Relaxed crystal structures

PdTe (P63/mmc), relaxed in PBEsol:
{"group": "P6_3/mmc", "cell": {"a": 4.157, "c": 5.616}, "sites": [["Pd", "2a", 0, 0, 0], ["Te", "2c", "1/3", "2/3", 0.25]]}

Dy2Pd2In (P4/mbm), relaxed in r2SCAN:
{"group": "P4/mbm", "cell": {"a": 7.695, "c": 3.665}, "sites": [["Dy", "4g", 0.1741, 0.6741, 0], ["Pd", "4h", 0.3724, 0.8724, 0.5], ["In", "2b", 0, 0, 0.5]]}

Sc2Pd3Ga (P-3m1), relaxed in r2SCAN:
{"group": "P-3m1", "cell": {"a": 4.548, "c": 11.104}, "sites": [["Sc", "1a", 0, 0, 0], ["Sc", "1b", 0, 0, 0.5], ["Sc", "2d", "1/3", "2/3", 0.1796], ["Pd", "2c", 0, 0, 0.2536], ["Pd", "2d", "1/3", "2/3", 0.4249], ["Pd", "2d", "1/3", "2/3", 0.9132], ["Ga", "2d", "1/3", "2/3", 0.6663]]}

Sc2Pd3Ga (P-3m1), relaxed in r2SCAN:
{"group": "P-3m1", "cell": {"a": 4.565, "c": 5.518}, "sites": [["Ga", "1a", 0, 0, 0], ["Sc", "2d", "1/3", "2/3", 0.3078], ["Pd", "1b", 0, 0, 0.5], ["Pd", "2d", "1/3", "2/3", 0.8118]]}

V4Pd5 (I4/mmm), relaxed in r2SCAN:
{"group": "I4/mmm", "cell": {"a": 8.263, "c": 3.806}, "sites": [["V", "8i", 0.3355, 0, 0], ["Pd", "2a", 0, 0, 0], ["Pd", "8h", 0.3318, 0.3318, 0]]}
